Relaxed surfaces of Li4Sn (R-3m)

Miller indices refer to the conventional cell with roughly a = 4.7 Å, c = 13.8 Å. A slab's termination, or an adsorbate's site, needn't be the most stable one. Unless it was free, the lattice is the bulk crystal's, which may come from another functional.

A (10-11) slab (16 Li and 4 Sn atoms), relaxed in r2SCAN+rVV10:
20
Lattice="4.7229 0 0 -2.3614 4.8031 0 0 0 29.1077" pbc="T T F"
Li 2.361 0.666 7.223
Li 0 2.734 7.981
Sn 2.361 4.667 8.599
Li 2.361 2.069 9.627
Li 0 4.411 10.199
Li 0 1.466 11.043
Li 2.361 3.865 11.815
Sn 2.361 1.129 12.592
Li 0 3.22 13.413
Li 0 0.795 14.146
Li 2.361 2.687 14.962
Li 2.361 0.263 15.694
Sn 0 2.354 16.516
Li 2.361 4.421 17.293
Li 2.361 2.017 18.064
Li 0 3.876 18.909
Li 0 1.414 19.481
Sn 2.361 3.619 20.509
Li 2.361 0.748 21.127
Li 0 2.817 21.884

A (01-12) slab (16 Li and 4 Sn atoms), relaxed in r2SCAN+rVV10:
20
Lattice="4.7229 0 0 0 5.3522 0 0 0 27.735" pbc="T T F"
Li 2.361 1.713 7.333
Li 0 4.051 7.461
Sn 0 1.32 8.608
Li 2.361 5.024 9.281
Li 0 3.626 10.25
Li 2.361 2.025 10.397
Li 0 0.554 11.35
Sn 2.361 4.405 12.064
Li 0 3.118 12.959
Li 2.361 1.538 13.449
Li 0 5.285 14.286
Li 2.361 3.705 14.776
Sn 0 2.418 15.672
Li 2.361 0.916 16.385
Li 0 4.798 17.338
Li 2.361 3.197 17.485
Li 0 1.798 18.454
Sn 2.361 0.15 19.127
Li 2.361 2.771 20.275
Li 0 5.11 20.402

A (0001) slab (12 Li and 3 Sn atoms), relaxed in r2SCAN+rVV10:
15
Lattice="4.7229 0 0 -2.3614 4.0901 0 0 0 27.0169" pbc="T T F"
Li 0 0 7.341
Li 2.361 1.363 8.141
Sn 0 2.727 8.813
Li 0 0 9.779
Li 2.361 1.363 10.665
Li 0 2.727 11.696
Li 0 0 12.762
Sn 2.361 1.363 13.508
Li 0 2.727 14.254
Li 0 0 15.32
Li 2.361 1.363 16.352
Li 0 2.727 17.238
Sn 0 0 18.204
Li 2.361 1.363 18.876
Li 0 2.727 19.676

A (0 1 -1 11) slab (36 Li and 9 Sn atoms), relaxed in r2SCAN+rVV10:
45
Lattice="4.7229 0 0 2.3614 15.6883 0 0 0 25.6552" pbc="T T F"
Li 4.723 0.954 7.414
Li 2.361 2.489 7.599
Li 2.361 5.257 7.583
Sn 4.723 3.956 8.202
Li 4.723 12.731 8.513
Li 2.361 14.257 8.944
Li 4.723 6.662 8.998
Sn 2.361 0.079 9.197
Li 2.361 8.813 9.615
Li 4.723 1.632 9.763
Li 2.361 3.31 10.015
Li 4.723 10.327 10.044
Sn 2.361 11.853 10.401
Li 4.723 4.619 10.91
Li 4.723 13.421 10.851
Li 2.361 6.272 11.03
Li 2.361 14.936 11.388
Sn 4.723 7.913 11.519
Li 2.361 0.976 12.047
Li 2.361 9.462 11.992
Li 4.723 2.428 12.518
Li 4.723 11.058 12.469
Sn 2.361 4.007 12.828
Li 4.723 5.587 13.137
Li 2.361 12.645 13.186
Li 2.361 7.039 13.608
Li 4.723 14.241 13.663
Sn 4.723 0.101 14.136
Li 4.723 8.767 14.268
Li 2.361 1.743 14.625
Li 4.723 3.395 14.745
Li 2.361 10.282 14.804
Sn 4.723 11.85 15.254
Li 2.361 4.705 15.64
Li 2.361 13.376 15.611
Li 4.723 6.383 15.892
Li 4.723 14.89 16.04
Sn 2.361 7.936 16.459
Li 4.723 1.353 16.658
Li 4.723 9.446 16.712
Li 2.361 10.972 17.142
Sn 4.723 4.059 17.453
Li 2.361 2.758 18.072
Li 2.361 5.525 18.057
Li 4.723 7.06 18.241

A (01-15) slab (24 Li and 6 Sn atoms), relaxed in r2SCAN+rVV10:
30
Lattice="4.7229 0 0 2.3614 8.2268 0 0 0 25.9489" pbc="T T F"
Li 4.723 2.533 6.537
Li 2.361 8.129 7.316
Li 2.361 4.315 7.42
Sn 2.361 1.512 7.52
Li 4.723 6.641 7.536
Li 4.723 1.438 9.41
Sn 2.361 6.22 9.436
Li 4.723 4.533 9.483
Li 4.723 7.924 9.643
Li 2.361 3.028 9.86
Li 4.723 6.003 11.663
Li 2.361 4.542 11.769
Li 2.361 7.831 11.848
Li 2.361 1.372 12.002
Sn 4.723 2.974 11.962
Li 4.723 1.033 13.947
Sn 4.723 7.658 13.987
Li 2.361 2.801 14.101
Li 2.361 6.09 14.18
Li 4.723 4.629 14.286
Li 2.361 7.604 16.089
Li 4.723 2.708 16.306
Li 2.361 0.967 16.539
Sn 2.361 4.412 16.513
Li 4.723 6.099 16.466
Sn 4.723 0.893 18.429
Li 4.723 3.991 18.412
Li 2.361 6.317 18.529
Li 2.361 2.503 18.633
Li 4.723 8.099 19.412

A (01-18) slab (28 Li and 7 Sn atoms), relaxed in r2SCAN+rVV10:
35
Lattice="4.7229 0 0 0 11.8395 0 0 0 24.953" pbc="T T F"
Li 2.361 5.561 7.139
Li 0 1.256 7.362
Li 2.361 2.812 7.435
Sn 0 4.34 7.896
Li 0 7.104 8.434
Li 2.361 9.32 8.814
Li 0 10.847 9.078
Sn 2.361 0.554 9.238
Li 0 2.161 9.642
Li 2.361 3.872 9.758
Li 0 5.254 10.53
Li 2.361 6.929 10.488
Sn 0 8.624 10.822
Li 2.361 10.213 11.107
Li 0 11.788 11.451
Li 2.361 1.719 11.984
Li 0 3.23 12.304
Sn 2.361 4.839 12.476
Li 0 6.449 12.649
Li 2.361 7.96 12.969
Li 0 9.73 13.502
Li 2.361 11.305 13.846
Sn 0 1.054 14.131
Li 0 4.424 14.423
Li 2.361 2.749 14.465
Li 2.361 5.806 15.195
Li 0 7.518 15.311
Sn 2.361 9.124 15.715
Li 0 10.671 15.875
Li 2.361 0.358 16.139
Li 0 2.574 16.519
Sn 0 5.338 17.057
Li 2.361 6.866 17.518
Li 0 8.423 17.591
Li 2.361 4.117 17.814

A (1 0 -1 10) slab (32 Li and 8 Sn atoms), relaxed in r2SCAN+rVV10:
40
Lattice="4.7229 0 0 0 14.3906 0 0 0 25.9106" pbc="T T F"
Li 0 0.793 7.076
Li 0 3.576 7.449
Sn 2.361 1.617 8.403
Li 2.361 4.441 8.668
Li 2.361 7.3 8.706
Li 0 0.016 9.618
Li 0 2.679 9.702
Sn 0 5.512 9.761
Li 0 11.103 9.755
Li 0 8.298 9.894
Sn 2.361 9.442 10.879
Li 2.361 12.343 10.867
Li 2.361 6.555 11.02
Li 2.361 0.781 11.093
Li 2.361 3.685 11.066
Li 0 10.454 12.114
Sn 0 13.309 12.172
Li 0 7.504 12.291
Li 0 1.751 12.479
Li 0 4.607 12.59
Li 2.361 11.44 13.321
Li 2.361 14.296 13.431
Li 2.361 8.543 13.62
Sn 2.361 2.738 13.738
Li 2.361 5.593 13.797
Li 0 0.875 14.818
Li 0 12.362 14.845
Li 0 9.492 14.891
Li 0 3.703 15.043
Sn 0 6.605 15.031
Li 2.361 7.749 16.016
Sn 2.361 10.535 16.15
Li 2.361 4.944 16.156
Li 2.361 13.368 16.209
Li 2.361 1.64 16.293
Li 0 8.747 17.204
Li 0 11.606 17.242
Sn 0 0.04 17.508
Li 2.361 12.471 18.461
Li 2.361 0.864 18.834

A (11-29) slab (32 Li and 8 Sn atoms), relaxed in r2SCAN+rVV10:
40
Lattice="8.1802 0 0 -1.3634 8.4498 0 0 0 24.6115" pbc="T T F"
Li -0.123 4.667 7.105
Li 6.801 2.329 7.861
Li 2.814 5.141 8.028
Li 4.56 7.595 8.014
Sn 5.532 5.027 8.051
Li 3.981 2.611 8.244
Li 2.645 0.105 8.948
Sn 1.255 3.192 9.235
Li -0.2 5.813 9.495
Li -0.053 0.59 9.728
Li 6.695 3.392 10.023
Sn 5.366 0.907 10.123
Li 5.452 6.495 10.396
Li 3.972 4.031 10.454
Li 2.703 6.893 10.728
Li 2.754 1.532 11.001
Li 1.403 4.718 11.725
Sn 0.005 7.599 11.689
Li 0.186 2.076 11.944
Li 6.867 5.047 12.323
Li 5.403 8.035 12.289
Li 5.268 2.556 12.667
Sn 4.085 5.483 12.922
Li 2.687 8.364 12.886
Li 2.7 3.1 13.61
Li 1.387 6.189 13.884
Li 1.482 0.601 14.157
Li 6.819 6.587 14.215
Sn 0.088 3.725 14.488
Li 6.938 1.24 14.588
Li 5.506 4.042 14.883
Li 4.29 7.269 15.116
Sn 4.199 1.44 15.377
Li 2.808 4.527 15.664
Li 1.472 2.021 16.368
Li -0.47 5.487 16.598
Li 1.276 7.941 16.583
Sn 6.738 8.055 16.56
Li 6.832 2.303 16.75
Li 4.214 8.415 17.507

A (10-17) slab (24 Li and 6 Sn atoms), relaxed in r2SCAN+rVV10:
30
Lattice="4.7229 0 0 -2.3614 10.5968 0 0 0 25.7731" pbc="T T F"
Li 0 2.5 7.057
Li 0 5.248 7.709
Sn 2.361 3.148 8.47
Li 2.361 5.916 9.038
Li 2.361 8.708 9.306
Li 0 1.417 9.49
Li 0 4.083 9.849
Sn 0 6.914 10.213
Li 0 9.807 10.524
Li 2.361 2.013 11.045
Li 2.361 4.905 11.328
Li 2.361 7.787 11.566
Sn 0 0.023 11.904
Li 0 2.818 12.509
Li 0 5.675 12.917
Li 0 8.605 12.856
Li 2.361 0.866 13.264
Sn 2.361 3.661 13.869
Li 2.361 6.494 14.207
Li 2.361 9.375 14.445
Li 0 1.671 14.728
Li 0 4.474 15.249
Sn 0 7.366 15.56
Li 0 10.197 15.924
Li 2.361 2.267 16.283
Li 2.361 5.573 16.467
Li 2.361 8.365 16.735
Sn 0 0.535 17.304
Li 0 9.032 18.065
Li 2.361 1.183 18.716

A (21-37) slab (72 Li and 18 Sn atoms), relaxed in r2SCAN+rVV10:
90
Lattice="8.559 0 0 -1.1244 17.0811 0 0 0 25.2335" pbc="T T F"
Li 0.126 14.79 6.566
Li 0.699 3.066 6.829
Sn 0.447 0.31 7.372
Li 3.33 2.258 7.44
Li 3.025 11.367 7.402
Li 6.601 1.512 7.644
Li 2.605 7.56 7.834
Li 6.314 10.144 7.813
Li 1.966 16.425 8.017
Sn 2.287 4.784 8.437
Li 5.454 15.887 8.421
Li 5.457 7.104 8.597
Sn 1.739 13.487 8.574
Li 0.005 6.316 8.759
Li 0.942 10.337 8.945
Li 5.037 4.052 9.084
Li 4.557 12.849 9.178
Li -0.385 15.281 9.173
Li 1.622 1.705 9.317
Sn 4.092 9.565 9.333
Sn 4.739 1.088 9.639
Li -0.227 3.6 9.741
Li -0.714 12.466 9.749
Li 7.79 0.452 10.197
Li 7.15 8.747 10.228
Li 3.244 15.116 10.218
Li 3.521 6.28 10.322
Li 2.409 11.612 10.552
Li 2.967 3.166 10.677
Sn 6.703 5.826 10.782
Li 1.793 8.411 10.84
Sn 6.194 14.486 10.967
Li 1.353 17.024 11.053
Li 1.154 5.199 11.346
Li 5.647 11.146 11.275
Li 6.231 2.625 11.429
Li 0.754 13.871 11.443
Li 4.895 7.911 11.593
Li 4.473 16.571 11.803
Sn 0.105 10.54 11.855
Sn 0.765 2.091 12.111
Li 3.964 13.441 12.345
Li 4.536 4.811 12.353
Li -0.289 7.508 12.571
Li 3.193 9.883 12.598
Li -0.792 16.187 12.635
Li 3.814 1.481 12.663
Li 7.549 4.178 12.88
Li 6.997 12.629 12.889
Sn 2.76 6.898 13.122
Li 6.487 9.498 13.431
Sn 2.296 15.53 13.379
Li 7.189 1.078 13.641
Li 5.854 6.364 13.805
Li 1.647 12.199 13.791
Li 2.371 3.79 13.888
Li 5.313 14.924 13.958
Li 1.048 9.046 14.18
Sn 4.767 11.584 14.266
Li 1.732 0.578 14.393
Sn 5.382 3.162 14.452
Li 0.559 5.822 14.557
Li -0.008 14.457 14.682
Li 0.005 2.709 14.912
Li 4.935 0.242 15.005
Li 4.294 8.537 15.036
Li 7.716 10.953 15.016
Li 3.753 5.389 15.493
Li 3.115 13.604 15.485
Sn 7.345 7.901 15.594
Li 1.904 7.284 15.917
Sn 6.868 16.505 15.9
Li 7.048 4.937 16.149
Li 2.786 10.789 16.06
Li 6.403 13.221 16.055
Li 1.46 15.732 16.289
Li 3.521 2.672 16.474
Li 6.628 1.884 16.636
Sn 0.662 12.583 16.659
Sn 1.239 4.205 16.797
Li 5.506 10.183 16.813
Li 0.435 9.644 17.216
Li 0.92 1.428 17.4
Li 4.646 15.925 17.42
Li 5.484 7.477 17.589
Li 0.195 6.731 17.793
Li -0.624 14.702 17.832
Sn 3.079 8.679 17.862
Li 2.827 5.923 18.404
Li 2.275 11.28 18.667

A (10-12) slab (36 Li and 9 Sn atoms), relaxed in r2SCAN+rVV10:
45
Lattice="4.7229 0 0 0 16.0567 0 0 0 26.8149" pbc="T T F"
Li 0 4.479 7.106
Li 2.361 0.377 8.385
Li 0 2.369 8.736
Sn 2.361 4.402 8.7
Li 0 6.496 8.995
Li 0 11.994 9.485
Li 2.361 13.972 9.791
Sn 0 15.85 9.915
Li 2.361 2.193 10.422
Li 0 4.522 10.384
Li 2.361 6.789 10.514
Li 0 9.448 10.779
Sn 2.361 11.408 11.027
Li 2.361 16.01 11.545
Li 0 13.64 11.586
Li 0 1.932 11.86
Li 2.361 4.571 11.876
Sn 0 6.832 12.077
Li 2.361 9.005 12.456
Li 0 11.403 12.682
Li 2.361 13.418 13.119
Li 0 15.888 13.256
Sn 2.361 2.084 13.407
Li 0 4.337 13.558
Li 2.361 6.806 13.696
Li 0 8.821 14.133
Li 2.361 11.219 14.359
Sn 0 13.392 14.738
Li 2.361 15.653 14.939
Li 0 2.236 14.955
Li 0 6.584 15.229
Li 2.361 4.214 15.27
Sn 2.361 8.816 15.788
Li 0 10.776 16.036
Li 2.361 13.436 16.301
Li 2.361 1.975 16.393
Li 0 15.702 16.431
Sn 0 4.375 16.9
Li 2.361 6.252 17.023
Li 0 8.23 17.33
Li 0 13.728 17.819
Li 0 1.798 18.079
Sn 2.361 15.822 18.115
Li 2.361 3.791 18.43
Li 0 15.745 19.709
